Relaxed crystal structures

KAg2AsSe4 (I-42m), relaxed in r2SCAN+rVV10:
{"group": "I-42m", "cell": {"a": 7.045, "c": 8.476}, "sites": [["K", "2a", 0, 0, 0], ["Ag", "4d", 0, 0.5, 0.25], ["As", "2b", 0, 0, 0.5], ["Se", "8i", 0.1942, 0.1942, 0.3457]]}

K2W3Mo3Se6 (P-6), relaxed in r2SCAN+rVV10:
{"group": "P-6", "cell": {"a": 9.058, "c": 4.472}, "sites": [["K", "1c", "1/3", "2/3", 0], ["K", "1f", "2/3", "1/3", 0.5], ["Mo", "3j", 0.0322, 0.1828, 0], ["W", "3k", 0.9683, 0.8194, 0.5], ["Se", "3j", 0.3646, 0.2996, 0], ["Se", "3k", 0.634, 0.6991, 0.5]]}

KTh2SbSe3 (Cc), relaxed in r2SCAN+rVV10:
{"group": "Cc", "cell": {"a": 9.167, "b": 13.143, "c": 7.876, "beta": 125.56}, "sites": [["K", "4a", 0.75, 0.87, 0.25], ["Th", "4a", 0.9263, 0.1836, 0.3674], ["Th", "4a", 0.302, 0.0693, 0.1295], ["Se", "4a", 0.0113, 0.9945, 0.1566], ["Se", "4a", 0.5992, 0.2518, 0.3389], ["Se", "4a", 0.7981, 0.668, 0.4956], ["Sb", "4a", 0.5597, 0.0803, 0.9957]]}

KW3Se3 (P63/m), relaxed in r2SCAN+rVV10:
{"group": "P6_3/m", "cell": {"a": 9.086, "c": 4.465}, "sites": [["K", "2c", "1/3", "2/3", 0.25], ["W", "6h", 0.0317, 0.1814, 0.25], ["Se", "6h", 0.3669, 0.3017, 0.25]]}

K2Ta3Re3Se6 (P-6), relaxed in r2SCAN+rVV10:
{"group": "P-6", "cell": {"a": 9.08, "c": 4.494}, "sites": [["K", "1c", "1/3", "2/3", 0], ["K", "1f", "2/3", "1/3", 0.5], ["Ta", "3j", 0.0333, 0.1873, 0], ["Re", "3k", 0.9669, 0.818, 0.5], ["Se", "3j", 0.3741, 0.3091, 0], ["Se", "3k", 0.6393, 0.7069, 0.5]]}

K2W3Mo3Se6 (Pm), relaxed in r2SCAN+rVV10:
{"group": "Pm", "cell": {"a": 9.059, "b": 4.473, "c": 9.062, "beta": 120.05}, "sites": [["K", "1a", 0, 0, 0], ["K", "1b", 0.3355, 0.5, 0.6691], ["W", "1a", 0.4882, 0, 0.1861], ["W", "1a", 0.8174, 0, 0.3036], ["Mo", "1b", 0.6361, 0.5, 0.1522], ["Mo", "1a", 0.702, 0, 0.5186], ["W", "1b", 0.5209, 0.5, 0.3682], ["Mo", "1b", 0.8517, 0.5, 0.4868], ["Se", "1a", 0.0354, 0, 0.6344], ["Se", "1a", 0.3678, 0, 0.3992], ["Se", "1a", 0.6032, 0, 0.9693], ["Se", "1b", 0.3025, 0.5, 0.0371], ["Se", "1b", 0.7328, 0.5, 0.7002], ["Se", "1b", 0.9682, 0.5, 0.2706]]}

K2W3Mo3Se6 (P31m), relaxed in r2SCAN+rVV10:
{"group": "P31m", "cell": {"a": 9.292, "c": 4.473}, "sites": [["K", "2b", "1/3", "2/3", 0.25], ["Mo", "3c", 0.8352, 0, 0.005], ["W", "3c", 0.1629, 0, 0.5036], ["Se", "3c", 0.3283, 0, -0.001], ["Se", "3c", 0.6703, 0, 0.5093]]}
